Relaxed structures from a DFT study of an O vacancy holding one H in amorphous In-Ga-Zn oxide (In:Ga:Zn = 2:1:1)

They can include metastable forms and reference structures, such as a clean host or a free molecule. Learned potentials proposed many of the starting structures, and made any amorphous part.

A periodic cell (Ga18HIn36O98Zn18, charge +1), relaxed in r2SCAN:
171
Lattice="13.1901 0 0 0 13.1901 0 0 0 13.1901" pbc="T T T"
O 13.019 12.913 0.035
O 1.959 1.424 0.065
In 7.265 2.013 0.178
O 6.535 3.944 0.151
O 4.332 6.276 0.221
O 11.131 1.835 0.312
O 1.271 10.308 0.342
H 2.652 4.268 0.424
O 10.016 11.473 0.407
Ga 9.377 4.916 0.537
In 5.649 11.596 0.614
O 11.188 5.006 0.681
In 9.794 9.516 0.68
Zn 4.842 4.487 0.892
Zn 7.168 7.326 0.991
O 4.398 2.468 1.05
O 11.803 8.823 1.108
O 4.212 10.109 1.13
Ga 2.059 2.941 1.174
O 8.806 3.224 1.226
O 0.221 3.344 1.171
O 2.058 6.992 1.471
In 3.904 8.087 1.556
Zn 12.522 1.646 1.667
In 0.569 11.837 1.683
O 8.279 5.824 1.839
Zn 9.952 1.838 1.947
O 8.486 8.546 1.964
O 4.411 12.937 1.968
O 7.029 1.213 2.126
O 7.1 11.396 2.133
Ga 5.169 1.385 2.351
O 5.837 7.885 2.473
In 12.024 4.628 2.568
O 9.727 0.107 2.734
In 7.488 4.015 2.715
O 5.514 4.656 2.841
Zn 6.919 9.575 2.821
Ga 7.951 12.872 2.847
O 13.148 0.36 2.91
O 2.395 2.604 2.932
O 12.272 10.933 2.914
Ga 12.039 9.119 2.959
O 2.016 11.316 3.01
O 11.296 2.74 3.059
In 9.113 7.036 3.432
Ga 3.591 12.12 3.413
In 1.692 6.752 3.527
O 3.109 8.326 3.501
O 0.522 5.008 3.704
O 10.8 5.882 3.731
O 13.187 8 3.823
In 11.404 12.624 3.926
Zn 1.337 1.35 3.974
O 5.117 1.994 4.042
In 5.33 6.521 3.999
O 10.505 8.614 4.017
In 3.797 3.639 4.086
O 4.708 10.859 4.199
O 8.324 3.015 4.288
O 3.424 5.651 4.325
O 2.706 0.044 4.699
Zn 10.255 2.765 4.743
O 7.405 9.814 4.688
O 7.543 13.024 4.662
O 7.417 6.634 4.773
Ga 3.715 9.384 4.835
Zn 1.288 11.64 4.796
Zn 9.334 9.755 5.087
In 11.857 7.107 5.217
In 6.779 1.964 5.295
O 10.315 11.352 5.296
O 10.693 0.928 5.423
O 4.803 7.957 5.543
O 0.631 2.135 5.567
In 0.306 4.152 5.616
In 6.232 11.478 5.554
O 12.91 12.286 5.641
O 2.344 10.259 5.704
O 3.178 2.981 6.003
O 11.458 3.722 5.962
O 5.953 3.911 6.055
In 6.914 8.432 6.236
In 9.171 12.942 6.245
O 5.261 0.084 6.307
O 0.271 6.12 6.307
Zn 12.416 1.098 6.367
Zn 7.357 5.302 6.426
In 3.32 0.897 6.558
O 10.395 6.491 6.598
O 12.117 8.727 6.806
In 11.893 10.829 6.783
O 8.853 9.086 6.94
O 7.802 1.339 7.014
O 5.55 10.001 6.998
Ga 4.449 3.733 7.122
O 8.75 4.177 7.101
Ga 10.499 4.749 7.124
O 7.659 11.79 7.223
O 6.492 6.802 7.49
In 4.25 7.222 7.456
Zn 0.508 7.587 7.541
In 2.149 10.503 7.695
Zn 10.237 7.935 7.798
O 2.349 8.25 7.787
O 10.434 11.95 7.932
O 3.929 5.237 8.024
O 2.495 12.717 7.983
In 6.348 0.085 8.066
O 4.573 2.151 8.112
O 12.698 1.119 8.259
O 0.16 10.914 8.408
In 8.264 2.693 8.53
In 8.745 10.47 8.576
O 11.231 4.46 8.819
Zn 0.612 12.916 8.848
O 9.989 1.638 8.959
In 5.321 10.061 9.069
Zn 7.09 7.264 9.325
O 4.611 8.127 9.311
O 10.552 9.291 9.309
Ga 10.132 13.065 9.38
In 11.886 2.556 9.482
O 9.044 6.987 9.454
O 3.108 10.398 9.542
O 0.378 7.88 9.564
O 7.249 9.317 9.634
O 5.447 12.099 9.591
O 6.732 1.378 9.71
Zn 12.508 9.656 9.693
Ga 5.017 2.177 9.902
O 8.049 4.157 9.879
Zn 4.265 5.272 9.923
O 8.641 12.118 9.906
In 2.555 8.298 10.043
In 3.296 12.424 10.154
In 9.857 5.143 10.333
Ga 9.986 8.094 10.644
O 5.921 6.361 10.656
O 1.262 12.802 10.661
O 3.79 1.166 10.766
O 5.078 3.752 10.754
O 11.095 0.177 10.948
O 3.126 6.43 10.968
O 11.198 6.744 11.03
Ga 12.997 6.759 10.979
In 7.121 12.841 11.13
O 13.158 2.272 11.204
O 10.691 3.307 11.244
In 6.875 4.713 11.454
O 12.219 10.018 11.605
O 0.465 5.19 11.699
Zn 7.311 9.36 11.655
Ga 0.743 0.791 11.948
Ga 10.258 1.604 11.924
Ga 4.822 7.342 11.864
O 3.491 8.81 11.947
O 8.515 1.137 12.014
O 9.136 8.792 12.058
O 8.738 5.504 12.156
O 0.774 7.767 12.201
O 6.77 11.092 12.171
In 11.482 11.842 12.306
O 3.653 11.963 12.313
In 12.368 3.746 12.553
O 6.264 8.145 12.741
O 5.954 0.446 12.783
In 3.904 0.889 12.822
In 2.085 6.102 12.808
Ga 3.027 10.335 12.907
Ga 13.123 9.146 12.996

A periodic cell (Ga18HIn36O98Zn18, charge +1), relaxed in HSE06:
171
Lattice="13.1901 0 0 0 13.1901 0 0 0 13.1901" pbc="T T T"
O 1.978 1.446 0.046
O 13.047 12.899 0.032
O 6.52 3.932 0.077
In 7.243 2.019 0.179
O 4.323 6.287 0.221
O 11.108 1.795 0.325
H 2.665 4.276 0.437
O 1.277 10.311 0.359
O 10.036 11.443 0.416
Ga 9.355 4.899 0.53
In 5.651 11.598 0.621
O 11.167 4.978 0.68
In 9.806 9.495 0.668
Zn 4.866 4.486 0.889
O 4.429 2.448 1.048
Zn 7.159 7.33 0.993
O 11.804 8.835 1.118
O 4.225 10.092 1.106
Ga 2.046 2.946 1.169
O 8.768 3.226 1.24
O 0.212 3.344 1.163
O 2.071 6.998 1.468
In 3.899 8.092 1.571
Zn 12.499 1.669 1.696
In 0.568 11.843 1.697
O 8.283 5.818 1.844
Zn 9.929 1.831 1.947
O 8.497 8.538 1.954
O 4.429 12.926 1.992
O 7.042 1.184 2.108
O 7.096 11.39 2.133
Ga 5.192 1.373 2.349
O 5.826 7.883 2.474
In 11.996 4.646 2.564
O 9.73 0.097 2.756
In 7.508 4.029 2.754
O 5.546 4.658 2.835
Zn 6.941 9.571 2.821
Ga 7.956 12.859 2.849
O 13.142 0.364 2.917
O 2.401 2.609 2.919
O 12.286 10.934 2.926
O 11.271 2.763 3.047
Ga 12.038 9.123 2.967
O 2.02 11.35 3.015
In 9.113 7.042 3.424
Ga 3.596 12.132 3.433
In 1.685 6.752 3.506
O 3.096 8.329 3.506
O 0.494 5.03 3.689
O 10.797 5.907 3.728
O 13.18 7.995 3.823
In 11.411 12.617 3.934
Zn 1.349 1.361 3.985
O 5.15 2.011 4.027
In 5.333 6.519 3.99
O 10.499 8.617 4.016
In 3.803 3.627 4.07
O 4.697 10.865 4.225
O 8.316 3.001 4.301
O 3.435 5.64 4.267
O 2.718 0.054 4.722
Zn 10.256 2.75 4.749
O 7.408 9.806 4.691
O 7.544 13.01 4.663
O 7.414 6.634 4.757
Ga 3.707 9.384 4.839
Zn 1.299 11.642 4.809
Zn 9.339 9.757 5.105
In 11.854 7.12 5.221
In 6.779 1.958 5.312
O 10.326 11.352 5.309
O 10.699 0.915 5.43
O 0.605 2.179 5.543
O 4.792 7.948 5.539
In 0.264 4.176 5.594
In 6.24 11.474 5.552
O 12.911 12.28 5.648
O 2.35 10.261 5.723
O 3.201 2.958 5.973
O 11.438 3.737 5.96
O 5.961 3.888 6.086
In 6.91 8.431 6.227
In 9.176 12.933 6.232
O 5.293 0.081 6.329
O 0.256 6.123 6.306
Zn 12.43 1.108 6.37
Zn 7.344 5.297 6.439
In 3.359 0.888 6.575
O 10.421 6.493 6.614
O 12.116 8.747 6.805
In 11.897 10.842 6.798
O 8.84 9.081 6.949
O 7.821 1.328 7.013
O 5.573 9.997 6.989
Ga 4.431 3.731 7.114
O 8.749 4.182 7.115
Ga 10.494 4.754 7.135
O 7.679 11.778 7.205
In 4.247 7.226 7.446
O 6.49 6.814 7.477
Zn 0.507 7.591 7.546
In 2.139 10.511 7.704
Zn 10.23 7.941 7.801
O 2.348 8.254 7.79
O 10.43 11.941 7.947
O 3.92 5.249 7.996
O 2.505 12.716 7.979
In 6.394 0.049 8.074
O 4.52 2.155 8.106
O 12.709 1.141 8.264
O 0.161 10.918 8.412
In 8.28 2.683 8.521
In 8.743 10.466 8.575
O 11.219 4.439 8.827
Zn 0.635 12.939 8.845
O 9.991 1.631 8.982
In 5.325 10.061 9.047
Zn 7.077 7.277 9.319
O 4.614 8.135 9.282
O 10.541 9.285 9.321
Ga 10.114 13.058 9.389
In 11.88 2.551 9.492
O 9.031 6.971 9.463
O 3.119 10.403 9.527
O 0.395 7.886 9.586
O 7.244 9.329 9.633
O 5.449 12.085 9.577
O 6.722 1.369 9.685
Zn 12.504 9.659 9.708
Ga 5.011 2.167 9.875
O 8.073 4.126 9.882
Zn 4.239 5.28 9.908
O 8.597 12.136 9.872
In 2.573 8.301 10.024
In 3.308 12.417 10.158
In 9.856 5.131 10.339
Ga 9.971 8.075 10.641
O 5.086 3.757 10.684
O 5.904 6.366 10.65
O 1.287 12.829 10.655
O 3.82 1.147 10.768
O 11.058 0.155 10.966
O 3.113 6.44 10.966
O 11.199 6.737 11.006
Ga 12.997 6.764 10.991
In 7.117 12.85 11.141
O 13.14 2.263 11.214
O 10.699 3.301 11.26
In 6.868 4.712 11.407
O 12.234 10.046 11.621
O 0.466 5.196 11.716
Zn 7.312 9.376 11.66
Ga 10.245 1.602 11.93
Ga 4.818 7.342 11.871
O 3.479 8.815 11.927
Ga 0.755 0.796 11.952
O 8.496 1.152 12.018
O 8.731 5.483 12.147
O 9.14 8.789 12.055
O 0.742 7.757 12.238
O 6.774 11.11 12.182
In 11.491 11.854 12.333
O 3.647 11.966 12.317
In 12.371 3.747 12.552
O 6.268 8.139 12.727
O 5.951 0.441 12.787
In 3.912 0.892 12.817
In 2.084 6.121 12.807
Ga 3.026 10.334 12.903
Ga 13.126 9.162 13.007

A periodic cell (Ga18HIn36O98Zn18, net moment 1 μB), relaxed in r2SCAN:
171
Lattice="13.1901 0 0 0 13.1901 0 0 0 13.1901" pbc="T T T"
O 1.888 1.297 0.131
In 7.203 2.05 0.14
O 5.072 6.474 0.208
O 11.164 1.83 0.305
O 6.369 3.939 0.286
O 1.311 10.233 0.308
O 10.034 11.438 0.531
Ga 9.382 4.944 0.579
In 5.632 11.539 0.575
O 11.196 5.019 0.7
In 9.8 9.461 0.719
Zn 7.071 7.28 1.006
O 4.213 2.48 1.066
Ga 2.13 2.914 1.147
Zn 4.594 4.771 1.079
O 11.826 8.843 1.099
O 4.257 9.945 1.058
O 8.802 3.217 1.152
O 0.259 3.362 1.153
In 4.002 7.892 1.554
In 0.562 11.789 1.634
Zn 12.55 1.679 1.691
Zn 9.953 1.862 1.928
O 8.259 5.793 1.877
O 3.082 6.006 1.919
O 4.396 12.941 1.922
O 8.502 8.506 1.992
O 6.972 1.28 2.111
O 7.074 11.423 2.112
Ga 5.099 1.426 2.326
In 7.414 3.953 2.624
In 12.086 4.64 2.571
O 5.883 7.906 2.577
O 9.693 0.141 2.724
Zn 6.95 9.588 2.802
Ga 7.909 12.916 2.815
O 13.137 0.338 2.886
Ga 12.114 9.062 2.946
O 2.33 2.688 2.964
O 11.31 2.756 3.038
O 5.484 4.647 2.955
O 12.352 10.886 2.978
O 2.025 11.333 2.964
In 9.12 7.003 3.449
O 2.965 8.363 3.358
Ga 3.571 12.174 3.393
In 1.868 6.568 3.571
O 10.812 5.845 3.723
O 0.052 7.827 3.693
O 0.542 4.958 3.786
In 11.39 12.614 3.894
Zn 1.303 1.378 3.965
O 5.068 1.995 4.034
O 10.561 8.588 4.008
In 3.767 3.682 4.118
In 5.362 6.496 4.055
O 4.684 10.897 4.149
O 8.315 3.028 4.235
O 7.511 13.068 4.635
O 2.668 0.065 4.671
Zn 10.24 2.785 4.712
Ga 3.637 9.419 4.676
O 7.426 9.87 4.666
Zn 1.242 11.642 4.739
O 3.517 5.663 4.774
O 7.44 6.662 4.806
Zn 9.36 9.746 5.033
In 11.904 7.067 5.177
In 6.771 1.991 5.266
O 10.294 11.371 5.272
O 10.679 0.94 5.391
O 4.78 8.074 5.436
In 6.21 11.502 5.528
O 0.603 2.104 5.595
O 2.321 10.281 5.647
O 12.887 12.302 5.627
In 0.274 4.114 5.692
O 3.156 2.951 6.02
O 11.411 3.711 5.986
O 5.973 3.884 6.056
In 6.906 8.478 6.198
In 9.145 12.982 6.215
O 5.229 0.095 6.285
Zn 12.377 1.072 6.388
Zn 7.332 5.325 6.423
O 0.229 6.076 6.378
In 3.286 0.887 6.542
O 10.4 6.499 6.556
O 12.133 8.732 6.74
In 11.876 10.836 6.763
O 8.861 9.112 6.901
O 7.782 1.394 7.024
O 5.579 10.036 6.978
Ga 4.451 3.721 7.098
Ga 10.464 4.771 7.135
O 8.707 4.229 7.165
O 7.642 11.849 7.195
In 4.149 7.218 7.261
O 6.479 6.843 7.439
Zn 0.456 7.576 7.574
Zn 10.267 7.969 7.726
O 2.294 8.25 7.712
In 2.142 10.475 7.658
O 4.002 5.262 7.938
O 10.426 11.998 7.9
In 6.309 0.145 8.044
O 2.482 12.71 7.969
O 4.569 2.158 8.131
O 12.663 1.133 8.289
O 0.159 10.933 8.366
In 8.741 10.518 8.511
In 8.227 2.748 8.586
O 11.154 4.468 8.835
Zn 0.61 12.925 8.834
O 9.957 1.673 8.994
In 5.285 10.036 9.029
Zn 7.153 7.326 9.236
O 4.582 8.058 9.156
O 10.593 9.33 9.211
O 9.079 7.022 9.437
Ga 10.118 13.092 9.367
In 11.866 2.6 9.508
O 3.113 10.367 9.509
O 5.426 12.109 9.543
O 0.379 7.907 9.59
O 7.248 9.367 9.575
O 6.69 1.434 9.721
Zn 12.552 9.677 9.672
Zn 4.536 5.574 9.761
Ga 4.974 2.262 9.93
O 8.625 12.14 9.887
O 7.986 4.173 10.009
In 2.572 8.17 10.007
In 3.309 12.413 10.13
In 9.82 5.178 10.381
O 2.901 6.179 10.602
Ga 10.077 8.141 10.577
O 1.284 12.79 10.642
O 5.036 3.893 10.711
O 6.034 6.528 10.692
O 3.779 1.186 10.786
O 11.062 0.152 10.963
O 11.203 6.771 11.046
Ga 13.033 6.763 11.041
In 7.084 12.927 11.085
O 0 2.241 11.229
In 2.164 4.341 11.19
O 0.162 4.969 11.24
O 10.651 3.287 11.261
In 6.798 4.795 11.61
Zn 7.545 9.59 11.551
O 12.25 10.026 11.566
O 3.626 8.739 11.821
Ga 10.236 1.583 11.937
Ga 5.165 7.637 11.946
O 9.346 9.038 11.941
Ga 0.696 0.706 11.967
O 8.495 1.127 12.044
O 6.79 11.209 12.125
O 8.703 5.562 12.223
O 0.764 7.646 12.322
In 11.375 11.765 12.292
O 3.679 11.878 12.301
In 12.3 3.711 12.585
O 5.9 0.491 12.772
In 3.844 0.819 12.847
O 6.574 8.476 12.761
Ga 13.131 9.095 12.938
Ga 3.057 10.218 12.868
H 2.56 4.068 13.168
O 12.958 12.8 13.184

A periodic cell (Ga18HIn36O98Zn18, net moment 1 μB), relaxed in HSE06:
171
Lattice="13.1901 0 0 0 13.1901 0 0 0 13.1901" pbc="T T T"
H 2.609 4.102 0.04
O 12.987 12.797 -0.001
O 1.907 1.322 0.1
In 7.172 2.064 0.153
O 6.343 3.942 0.212
O 5.069 6.516 0.227
O 11.136 1.81 0.312
O 1.315 10.236 0.321
O 10.042 11.413 0.519
Ga 9.356 4.928 0.574
In 5.636 11.544 0.582
O 11.169 4.988 0.697
In 9.809 9.447 0.704
Zn 7.045 7.293 0.997
O 4.263 9.943 1.037
O 4.229 2.434 1.073
Ga 2.129 2.909 1.148
O 0.255 3.355 1.139
Zn 4.609 4.799 1.063
O 11.821 8.851 1.111
O 8.757 3.221 1.178
In 4 7.917 1.572
Zn 12.531 1.694 1.708
In 0.562 11.791 1.651
Zn 9.93 1.857 1.926
O 8.256 5.791 1.877
O 3.062 6.056 1.89
O 4.414 12.912 1.949
O 8.511 8.499 1.975
O 6.983 1.244 2.097
O 7.074 11.415 2.112
Ga 5.119 1.395 2.325
In 12.059 4.652 2.561
O 5.876 7.911 2.588
O 9.7 0.129 2.739
In 7.428 3.978 2.668
Zn 6.974 9.582 2.804
Ga 7.917 12.901 2.815
O 13.134 0.344 2.893
O 5.498 4.653 2.936
O 2.333 2.697 2.959
O 11.286 2.776 3.025
Ga 12.107 9.069 2.954
O 12.349 10.892 2.976
O 2.02 11.356 2.978
In 9.117 7.012 3.433
O 2.967 8.364 3.381
Ga 3.575 12.167 3.412
In 1.863 6.571 3.539
O 10.809 5.874 3.711
O 0.048 7.842 3.704
O 0.511 4.988 3.762
In 11.399 12.61 3.902
Zn 1.319 1.384 3.982
O 5.106 2.002 4.019
In 5.353 6.498 4.048
O 10.551 8.59 4.007
In 3.784 3.662 4.101
O 8.304 3.013 4.245
O 4.674 10.894 4.184
O 7.517 13.05 4.635
O 2.687 0.068 4.693
Zn 10.241 2.771 4.715
O 3.521 5.639 4.713
Ga 3.635 9.412 4.702
O 7.432 9.859 4.672
O 7.435 6.657 4.79
Zn 1.258 11.648 4.762
Zn 9.368 9.751 5.052
In 11.901 7.081 5.175
In 6.774 1.978 5.282
O 10.312 11.371 5.284
O 10.684 0.929 5.396
O 4.771 8.056 5.451
In 6.222 11.493 5.526
O 0.578 2.152 5.572
O 12.889 12.298 5.636
In 0.237 4.144 5.657
O 2.328 10.282 5.676
O 3.183 2.922 5.988
O 11.395 3.729 5.975
O 5.981 3.864 6.072
In 6.911 8.471 6.192
In 9.154 12.97 6.2
O 5.267 0.086 6.309
Zn 12.391 1.087 6.387
Zn 7.324 5.319 6.43
O 0.218 6.083 6.37
In 3.335 0.877 6.559
O 10.429 6.502 6.571
O 12.133 8.752 6.745
In 11.883 10.849 6.779
O 8.855 9.108 6.908
O 7.803 1.378 7.021
O 5.605 10.029 6.971
Ga 4.438 3.722 7.08
Ga 10.461 4.775 7.14
O 8.71 4.227 7.165
O 7.667 11.831 7.173
In 4.164 7.234 7.279
O 6.487 6.853 7.434
Zn 0.461 7.58 7.575
Zn 10.269 7.978 7.727
O 2.301 8.254 7.726
In 2.131 10.482 7.674
O 4.005 5.276 7.905
O 10.423 11.985 7.916
O 2.494 12.712 7.965
In 6.366 0.1 8.053
O 4.525 2.169 8.119
O 12.674 1.152 8.29
O 0.161 10.936 8.375
In 8.741 10.511 8.51
In 8.245 2.738 8.571
O 11.145 4.445 8.838
Zn 0.631 12.947 8.832
O 9.957 1.66 9.007
In 5.294 10.044 9.011
Zn 7.14 7.335 9.246
O 4.594 8.079 9.151
O 10.582 9.324 9.227
O 9.064 7.009 9.448
Ga 10.095 13.081 9.375
In 11.853 2.588 9.514
O 3.126 10.374 9.496
O 5.426 12.097 9.53
O 0.393 7.912 9.613
O 7.248 9.381 9.574
O 6.685 1.42 9.692
Zn 4.513 5.544 9.749
Zn 12.546 9.676 9.689
O 8.572 12.162 9.847
Ga 4.972 2.244 9.898
O 8.008 4.155 9.988
In 2.587 8.174 9.99
In 3.32 12.408 10.13
In 9.822 5.168 10.378
O 2.89 6.187 10.583
Ga 10.058 8.125 10.577
O 1.304 12.811 10.637
O 5.061 3.877 10.652
O 6.007 6.516 10.689
O 3.806 1.166 10.778
O 11.011 0.125 10.983
O 11.199 6.763 11.019
Ga 13.025 6.766 11.057
In 7.083 12.946 11.101
O 13.147 2.221 11.232
In 2.154 4.383 11.237
O 10.648 3.279 11.266
O 0.156 4.971 11.269
In 6.804 4.779 11.557
Zn 7.546 9.614 11.554
O 12.264 10.046 11.587
O 3.611 8.742 11.807
Ga 10.216 1.581 11.939
Ga 5.155 7.639 11.942
O 9.339 9.018 11.945
Ga 0.706 0.713 11.965
O 8.466 1.165 12.046
O 6.8 11.236 12.141
O 8.699 5.529 12.208
In 11.398 11.775 12.32
O 3.675 11.882 12.3
O 0.721 7.625 12.367
In 12.288 3.695 12.585
O 6.569 8.478 12.731
O 5.896 0.492 12.777
In 3.852 0.824 12.832
Ga 3.056 10.222 12.861
Ga 13.132 9.102 12.955

A periodic cell (Ga18HIn36O98Zn18, charge -1), relaxed in r2SCAN:
171
Lattice="13.1901 0 0 0 13.1901 0 0 0 13.1901" pbc="T T T"
O 6.5 4.122 0.143
O 13.072 12.96 0.051
In 7.038 2.107 0.238
O 11 1.711 0.32
O 4.402 6.349 0.251
O 1.279 10.283 0.337
O 10.114 11.464 0.442
Ga 9.319 4.888 0.522
In 5.671 11.575 0.604
O 11.129 4.979 0.689
In 9.83 9.51 0.677
O 4.764 2.361 0.988
Ga 1.97 3.241 0.995
Zn 7.154 7.3 1
Zn 4.86 4.541 1.097
O 11.833 8.786 1.103
O 4.226 10.094 1.115
O 0.071 3.277 1.152
O 8.73 3.213 1.254
O 2.034 6.995 1.42
Zn 12.501 1.516 1.538
In 3.89 8.058 1.53
In 0.572 11.791 1.683
O 8.32 5.841 1.856
Zn 9.892 1.801 1.965
O 8.516 8.542 1.955
O 4.432 12.896 1.987
O 7.078 1.12 2.138
H 3.524 4.615 2.087
O 7.125 11.341 2.118
Ga 5.23 1.312 2.421
O 5.846 7.888 2.484
In 12.008 4.55 2.564
O 2.38 2.506 2.694
O 9.745 0.049 2.771
Zn 6.93 9.542 2.819
Ga 7.974 12.81 2.847
O 13.125 0.317 2.886
In 7.652 4.055 2.88
O 12.3 10.883 2.931
Ga 12.081 9.069 2.953
O 2.018 11.294 3.019
O 11.238 2.693 3.073
O 5.743 4.698 3.063
In 9.148 7.047 3.433
Ga 3.586 12.11 3.411
In 1.745 6.697 3.473
O 3.105 8.336 3.473
O 0.547 4.949 3.684
O 10.813 5.842 3.739
Zn 1.355 1.374 3.845
In 3.711 3.702 3.836
O 0.03 7.939 3.815
In 11.428 12.594 3.928
In 5.363 6.543 4.039
O 10.543 8.593 4.024
O 5.098 2.04 4.053
O 4.705 10.86 4.203
O 8.371 2.908 4.386
O 3.454 5.704 4.476
O 2.709 0.053 4.675
O 7.418 9.809 4.687
O 7.532 12.981 4.657
Zn 10.303 2.722 4.796
O 7.48 6.671 4.822
Ga 3.698 9.385 4.807
Zn 1.304 11.661 4.807
Zn 9.345 9.73 5.079
In 11.898 7.054 5.209
In 6.731 1.933 5.347
O 10.334 11.32 5.302
O 10.732 0.884 5.443
O 0.683 2.072 5.516
O 4.824 8.013 5.54
In 6.22 11.473 5.546
In 0.405 4.108 5.612
O 2.349 10.264 5.701
O 12.919 12.263 5.656
O 3.159 3.067 5.826
O 11.542 3.681 5.997
In 9.176 12.921 6.209
O 5.28 0.131 6.335
O 6.059 3.807 6.303
O 0.29 6.073 6.326
In 6.926 8.445 6.253
Zn 12.461 1.081 6.358
In 3.294 0.955 6.519
Zn 7.381 5.305 6.478
O 10.452 6.469 6.612
O 12.124 8.711 6.799
In 11.89 10.813 6.798
O 8.876 9.07 6.94
O 7.844 1.284 7.018
Ga 4.364 3.78 7.035
O 5.562 10.025 7.024
O 8.811 4.181 7.085
Ga 10.563 4.727 7.132
O 7.683 11.732 7.164
In 4.206 7.236 7.411
O 6.48 6.805 7.487
Zn 0.504 7.566 7.541
In 2.141 10.498 7.696
Zn 10.264 7.93 7.788
O 2.321 8.262 7.777
O 10.42 11.943 7.948
O 2.476 12.719 7.95
O 3.865 5.271 7.983
O 4.265 2.222 8.082
In 6.419 13.184 8.078
O 12.681 1.128 8.258
O 0.15 10.916 8.412
In 8.206 2.72 8.489
In 8.742 10.463 8.57
O 11.247 4.467 8.846
Zn 0.618 12.928 8.818
O 9.95 1.674 8.959
In 5.288 10.042 9.094
Zn 7.084 7.262 9.319
O 4.567 8.115 9.271
O 10.557 9.316 9.301
O 9.047 7.01 9.436
Ga 10.067 13.096 9.354
In 11.848 2.551 9.498
O 3.084 10.401 9.545
O 6.633 1.429 9.606
O 0.363 7.887 9.552
O 7.242 9.319 9.622
O 5.428 12.084 9.599
Zn 12.522 9.659 9.712
Ga 4.907 2.194 9.808
O 8.028 4.209 9.826
O 8.493 12.222 9.778
Zn 4.23 5.311 9.889
In 2.529 8.262 10.086
In 3.278 12.425 10.16
In 9.845 5.157 10.331
O 5.902 6.39 10.633
Ga 9.993 8.108 10.63
O 1.236 12.814 10.644
O 5.064 3.767 10.651
O 3.791 1.153 10.779
O 10.945 0.16 10.971
O 3.123 6.41 11.021
Ga 13.007 6.746 10.975
O 11.193 6.77 11.025
In 7.067 12.894 11.138
O 13.078 2.242 11.207
O 10.621 3.298 11.26
In 6.838 4.723 11.413
O 0.377 5.12 11.543
Zn 7.322 9.36 11.648
O 12.26 10.032 11.62
Ga 0.797 0.839 11.931
Ga 10.114 1.613 11.937
Ga 4.816 7.342 11.886
O 3.56 8.87 11.883
O 8.338 1.286 12.002
O 9.169 8.853 12.033
O 8.722 5.508 12.135
O 0.819 7.712 12.184
O 6.81 11.1 12.155
In 11.542 11.875 12.307
O 3.6 11.98 12.318
In 12.31 3.773 12.519
O 6.308 8.142 12.725
O 5.925 0.372 12.781
In 3.894 0.907 12.863
In 2.145 5.715 12.892
Ga 3.038 10.329 12.898
Ga 13.164 9.078 12.983
O 1.977 1.556 13.185
